Relaxed point defects in Mg2GeO4 (Fd-3m)

Each is one defect in a periodic cell, named by the atoms that it adds and removes. Nearby atoms may have rearranged, and its site needn't be the most stable one. Unless it was free, the lattice is the bulk crystal's, which may come from another functional.

One interstitial Cl atom (ClGe12Mg24O48, charge -1), loosely relaxed in r2SCAN:
85
Lattice="-8.2479 -4.124 4.124 -4.124 4.124 8.2479 -4.124 8.2479 -4.124" pbc="T T T"
Mg -4.124 6.141 -2.097
Mg -6.143 8.288 -2.059
O -6.168 6.271 -1.947
O -4.092 2.056 0.009
Mg -2.04 2.059 0
O -10.281 4.091 -0.012
Mg -8.244 4.121 -0.041
O -6.185 4.103 -0.042
O -4.122 6.127 -0.016
O -8.24 6.169 -0.019
Mg -6.177 6.176 0.003
O -6.156 8.22 0.002
Ge -7.253 1.021 0.995
Ge -11.334 5.117 0.999
Ge -7.189 9.282 1.004
O -10.291 1.989 2.02
O -6.168 2.06 1.977
Mg -4.074 2.065 2.03
O -2.019 2.074 2.049
O -8.241 4.078 2.035
Mg -6.159 4.109 2.006
O -10.266 6.133 2.024
Mg -8.232 6.158 2.017
O -6.186 6.155 2.02
O -8.245 -0.015 2.075
O -4.111 0.006 2.077
O -12.331 4.083 2.07
O -4.12 4.099 2.06
O -8.19 8.211 2.057
Ge -5.177 -1.052 3.066
Ge -9.229 2.972 3.056
Ge -5.13 7.16 3.062
Mg -6.179 2.019 3.943
O -4.041 2.022 4.016
O -6.161 4.104 4.018
Mg -10.199 5.76 3.994
O -8.242 -2.046 4.148
O -10.268 -0.026 4.118
O -6.184 -0.015 4.097
O -8.201 2.003 4.124
O -10.311 3.899 4.144
Mg -12.386 4.037 4.129
O -12.351 6.072 4.109
O -8.175 6.078 4.082
Mg -8.022 8.175 4.087
O -6.084 8.225 4.125
O -8.139 10.243 4.126
Mg -8.225 -0.02 4.169
Mg -4.145 4.025 4.184
Cl -10.255 7.871 4.361
Ge -7.146 5.065 5.147
Ge -11.315 0.995 5.153
Ge -11.511 9.64 5.219
O -5.94 2.133 5.773
Mg -6.092 0.11 6.117
Mg -12.313 6.192 6.143
O -8.175 -0.004 6.239
O -10.288 1.995 6.214
Mg -10.281 4.007 6.212
O -12.338 4.068 6.165
O -8.201 4.064 6.198
O -4.131 4.083 6.241
O -14.379 6.17 6.166
O -6.175 6.165 6.179
Mg -14.456 8.229 6.193
O -8.18 8.199 6.191
O -12.388 8.326 6.168
O -10.273 6.017 6.253
Mg -8.068 2.039 6.358
Ge -9.238 -1.052 7.247
Ge -9.263 7.168 7.192
Ge -5.25 2.958 7.259
O -6.57 1.817 7.807
Mg -10.489 2.036 8.25
O -10.382 4.101 8.233
Mg -14.407 6.178 8.219
O -12.385 6.204 8.204
O -10.321 -0.048 8.266
O -12.434 1.98 8.272
Mg -8.272 4.159 8.262
O -6.154 4.225 8.28
O -8.674 2.239 8.46
Mg -14.396 4.089 10.32
Mg -12.401 1.993 10.358
O -10.403 2.027 10.375

One interstitial Cl atom (ClGe12Mg24O48, charge +1), loosely relaxed in r2SCAN:
85
Lattice="-8.2479 -4.124 4.124 -4.124 4.124 8.2479 -4.124 8.2479 -4.124" pbc="T T T"
O -6.202 6.177 -2.064
Mg -4.163 6.16 -2.084
O -5.999 8.172 -0.151
Mg -2.079 2.044 -0.063
O -4.129 2.042 -0.01
O -10.321 4.125 0.005
Mg -8.277 4.135 0.028
O -6.216 4.117 0.022
O -4.147 6.15 -0.034
Mg -6.215 6.184 0
O -8.281 6.2 0.058
Ge -6.32 9.738 0.575
Ge -11.401 5.132 1.004
Ge -7.216 1.034 1.066
Cl -8.261 9.022 1.288
Mg -2.048 -0.043 1.98
Mg -4.122 2.08 1.996
O -2.052 2.068 1.969
O -12.391 4.066 2.023
O -4.136 4.132 2.044
O -8.282 -0.004 2.054
O -4.12 0.016 2.082
O -10.357 2.045 2.051
O -6.158 2.055 2.109
O -8.251 4.075 2.067
Mg -6.185 4.118 2.068
Mg -8.314 6.03 2.119
O -10.449 6.126 2.138
O -6.232 6.185 2.054
O -8.559 7.891 2.41
Ge -5.171 -1.008 3.122
Ge -9.316 3.064 3.082
Ge -5.203 7.247 3.07
O -3.718 2.243 3.952
O -8.285 -2.06 4.094
O -10.324 -0.017 4.104
Mg -8.292 0.004 4.069
O -6.289 -0.018 4.127
O -8.287 2.053 4.124
Mg -6.266 2.052 4.133
Mg -12.281 4.004 4.057
O -10.324 4.12 4.139
O -6.171 4.082 4.13
Mg -4.131 4.209 4.094
O -12.741 6.183 4.128
O -6.245 8.268 4.109
O -8.283 10.252 4.102
Mg -10.293 6.146 4.159
O -8.278 6.119 4.17
O -10.45 8.169 4.177
Mg -8.318 8.185 4.27
Ge -11.355 1.031 5.128
Ge -7.217 5.111 5.177
Ge -11.403 9.299 5.176
O -8.304 0.082 6.1
O -12.41 4.171 6.143
O -10.343 2.078 6.182
Mg -8.299 2.109 6.174
O -6.292 2.056 6.198
Mg -10.335 4.123 6.201
O -8.283 4.115 6.209
O -4.123 4.109 6.16
O -10.321 6.172 6.184
O -6.185 6.186 6.167
O -8.26 8.242 6.223
Mg -6.199 8.243 6.167
O -12.389 8.281 6.247
Mg -6.385 -0.086 6.269
Mg -12.275 6.249 6.32
O -14.24 6.34 6.265
Ge -9.384 -0.876 7.063
Ge -5.171 3.063 7.186
Ge -9.3 7.213 7.243
O -10.303 0.098 8.236
O -12.393 2.106 8.234
O -8.293 2.081 8.243
O -10.318 4.15 8.245
O -6.202 4.118 8.214
Mg -14.462 6.188 8.247
Mg -10.34 2.127 8.257
Mg -8.262 4.117 8.255
O -12.375 6.203 8.308
Mg -10.297 0.084 10.349
Mg -12.389 2.066 10.298
O -10.331 2.096 10.308

One interstitial Cl atom (ClGe12Mg24O48, charge +3, atomic moments summing to 1.8 μB), loosely relaxed in r2SCAN:
85
Lattice="-8.2479 -4.124 4.124 -4.124 4.124 8.2479 -4.124 8.2479 -4.124" pbc="T T T"
O -6.22 6.213 -1.975
Mg -4.141 6.13 -1.942
Mg -6.288 8.238 -1.923
O -10.475 4.029 -0.122
O -4.111 2.048 0.039
Mg -2.136 2.162 0.006
Mg -8.132 4.087 -0.033
O -6.149 4.165 0.044
O -4.095 6.223 0.04
O -8.266 6.201 0.056
Mg -6.108 6.192 0.064
O -6.196 8.23 0.061
Ge -12.264 4.375 0.381
Ge -7.211 1.04 1.031
Ge -7.198 9.329 1.042
Cl -10.241 5.413 1.297
O -10.343 2.101 2.025
Mg -10.284 0.028 2.08
O -8.24 0.013 2.078
O -4.146 0.014 2.069
O -2.06 2.02 2.058
O -6.184 2.099 2.051
Mg -4.119 2.081 2.083
O -12.5 4.029 2.096
Mg -6.123 4.144 2.077
O -4.102 4.112 2.068
O -8.258 4.173 2.067
O -6.097 6.189 2.085
O -8.234 8.37 2.149
Mg -7.998 6.351 2.221
O -10.045 6.491 2.407
Ge -5.203 -1.013 3.073
Ge -9.322 3.088 3.119
Ge -5.088 7.251 3.119
O -8.338 -2.148 4.047
Mg -6.232 2.049 4.039
O -10.294 0.031 4.129
Mg -8.248 -0.023 4.132
O -8.268 2.056 4.106
O -4.151 2.087 4.147
O -6.176 4.122 4.133
Mg -4.099 4.144 4.084
Mg -12.348 4.152 4.145
O -10.294 4.191 4.13
O -12.31 6.194 4.126
O -6.176 8.256 4.143
O -8.269 10.537 4.115
O -6.202 -0.027 4.164
O -8.208 6.23 4.2
O -10.251 8.347 4.17
Mg -8.223 8.269 4.199
Mg -10.254 6.266 4.333
Ge -11.322 1.047 5.186
Ge -7.189 5.158 5.195
Ge -11.347 9.32 5.189
O -6.322 2.034 6.047
O -8.214 -0.024 6.167
Mg -6.182 0.125 6.233
O -10.303 2.094 6.21
Mg -8.324 2.051 6.158
Mg -10.298 4.135 6.213
O -8.212 4.119 6.235
O -4.132 4.123 6.19
O -12.338 4.165 6.197
O -14.397 6.214 6.188
Mg -12.358 6.191 6.195
O -6.167 6.208 6.217
O -12.363 8.256 6.209
O -8.226 8.268 6.218
O -10.306 6.196 6.274
Ge -5.261 2.994 6.979
Ge -9.248 -1.059 7.198
Ge -9.251 7.233 7.269
O -10.286 0 8.214
Mg -10.288 2.066 8.247
O -8.211 2.111 8.243
O -5.972 4.131 8.233
Mg -14.363 6.122 8.224
O -12.334 2.057 8.258
O -10.311 4.115 8.263
Mg -8.295 4.146 8.268
O -12.366 6.215 8.255
Mg -10.255 -0.019 10.211
O -10.314 2.026 10.311
Mg -12.376 2.115 10.25

One interstitial Cl atom (ClGe12Mg24O48, atomic moments summing to 0.9 μB), loosely relaxed in r2SCAN:
85
Lattice="-8.2479 -4.124 4.124 -4.124 4.124 8.2479 -4.124 8.2479 -4.124" pbc="T T T"
O -6.236 6.241 -2.054
Mg -4.11 6.151 -2.149
Mg -6.111 8.28 -2.101
O -6.126 4.104 -0.053
O -4.098 6.148 -0.086
O -4.111 2.034 -0.043
Mg -2.12 2.052 -0.04
O -10.202 3.92 0.047
Mg -8.18 4.034 0.006
O -8.153 6.149 -0.006
Mg -6.13 6.176 -0.026
O -6.104 8.224 -0.044
Ge -11.251 5.125 0.887
Ge -7.134 0.973 1
Ge -7.137 9.263 0.975
O -8.166 -0.082 2.032
O -10.261 1.967 2.013
Mg -4.081 2.041 2.036
O -6.122 2.053 2.012
O -2.052 2.058 2.038
O -12.297 4.081 1.98
O -8.163 4.085 2.034
Mg -6.104 4.096 2.004
O -4.065 4.107 2.029
Mg -8.17 6.138 2.002
O -6.101 6.143 2.029
O -10.226 6.155 1.974
O -8.167 8.198 2.002
O -4.058 0.03 2.06
Ge -9.219 3.016 3.01
Ge -5.029 7.15 3.048
Ge -5.117 -1.037 3.129
O -6.667 -2.167 3.233
Mg -12.315 4.066 4.039
Mg -10.227 5.961 3.999
O -8.188 6.147 4.04
Mg -8.003 8.168 4.031
O -10.268 -0.035 4.058
Mg -8.199 -0.033 4.08
O -6.116 0.123 4.061
O -8.168 2.017 4.052
Mg -6.116 2.094 4.062
O -4.051 2.068 4.089
O -10.262 4.016 4.065
O -6.086 4.117 4.064
Mg -4.016 4.084 4.096
O -12.291 6.11 4.054
O -6.047 8.183 4.099
O -8.174 10.235 4.067
Cl -10.333 8.285 4.169
O -8.433 -2.059 4.293
Ge -11.303 1 5.075
Ge -7.159 5.116 5.089
Ge -11.805 9.621 5.438
Mg -6.086 -0.036 5.98
O -8.166 -0.016 6.119
O -10.244 2.027 6.088
Mg -8.158 2.039 6.067
O -6.097 2.038 6.091
O -12.279 4.063 6.117
Mg -10.24 4.071 6.129
O -8.198 4.094 6.105
Mg -12.295 6.124 6.124
O -10.239 6.102 6.099
O -6.164 6.164 6.148
O -8.177 8.21 6.112
O -4.053 4.1 6.172
O -14.353 6.136 6.16
O -12.313 8.104 6.247
Mg -14.373 8.204 6.23
Ge -9.249 7.187 7.132
Ge -9.191 -1.068 7.152
Ge -5.11 3.044 7.191
O -8.127 2.127 8.003
Mg -10.214 2.004 8.079
O -10.202 -0.032 8.225
O -12.245 2.008 8.248
O -10.251 4.06 8.193
Mg -8.211 4.117 8.194
O -6.148 4.102 8.203
Mg -14.336 6.098 8.211
O -12.289 6.109 8.205
O -9.422 1.945 9.931
Mg -12.421 1.995 10.303
Mg -14.368 4.086 10.284

One interstitial Cl atom (ClGe12Mg24O48, charge +2, atomic moments summing to 0.9 μB), loosely relaxed in r2SCAN:
85
Lattice="-8.2479 -4.124 4.124 -4.124 4.124 8.2479 -4.124 8.2479 -4.124" pbc="T T T"
Mg -4.158 6.119 -1.954
O -6.203 6.195 -2.005
Mg -6.297 8.22 -1.924
O -10.511 4.001 -0.142
O -4.112 2.044 0.036
Mg -2.137 2.154 0.002
Mg -8.167 4.139 -0.023
O -6.155 4.156 0.039
O -8.158 6.229 0.035
Mg -6.129 6.201 0.045
O -4.102 6.214 0.041
O -6.17 8.254 0.059
Ge -12.236 4.412 0.46
Ge -7.211 1.045 1.033
Ge -7.187 9.33 1.037
Cl -10.31 5.474 1.284
O -10.347 2.097 2.033
Mg -10.283 0.027 2.081
O -8.239 0.011 2.077
O -4.146 0.013 2.064
O -2.06 2.024 2.055
O -6.181 2.097 2.052
Mg -4.121 2.072 2.082
O -12.555 3.989 2.128
Mg -6.147 4.144 2.072
O -4.109 4.11 2.066
O -8.265 4.185 2.058
O -6.102 6.191 2.086
O -8.221 8.379 2.142
Mg -8.024 6.348 2.166
O -10.042 6.513 2.442
Ge -5.149 -1.044 3.117
Ge -9.315 3.109 3.102
Ge -5.095 7.247 3.119
O -8.361 -2.138 4.047
Mg -6.224 2.049 4.043
O -10.293 0.028 4.131
Mg -8.238 -0.024 4.131
O -8.269 2.064 4.101
O -4.142 2.087 4.139
O -6.174 4.119 4.127
Mg -4.103 4.141 4.082
Mg -12.351 4.153 4.137
O -10.299 4.182 4.139
O -12.318 6.196 4.136
O -6.17 8.26 4.148
O -8.273 10.481 4.123
O -6.187 -0.023 4.16
O -8.199 6.229 4.186
O -10.258 8.338 4.17
Mg -8.224 8.267 4.186
Mg -10.256 6.256 4.326
Ge -11.326 1.044 5.185
Ge -7.186 5.158 5.185
Ge -11.347 9.313 5.19
O -6.31 2.044 6.057
O -8.213 -0.02 6.166
Mg -6.164 0.127 6.225
O -10.304 2.089 6.214
Mg -8.317 2.053 6.157
Mg -10.3 4.131 6.211
O -8.212 4.123 6.233
O -4.135 4.117 6.167
O -12.337 4.164 6.203
O -14.393 6.217 6.189
Mg -12.361 6.197 6.202
O -6.165 6.205 6.213
O -12.373 8.255 6.209
O -8.221 8.254 6.217
O -10.307 6.191 6.271
Ge -5.231 2.987 6.998
Ge -9.245 -1.06 7.2
Ge -9.257 7.231 7.268
O -10.288 0.001 8.215
O -8.216 2.106 8.239
O -5.957 4.124 8.239
Mg -14.376 6.13 8.227
O -12.332 2.058 8.26
Mg -10.284 2.068 8.26
O -10.312 4.118 8.26
Mg -8.291 4.139 8.271
O -12.369 6.228 8.263
Mg -10.268 -0.016 10.22
O -10.3 2.035 10.328
Mg -12.369 2.105 10.259
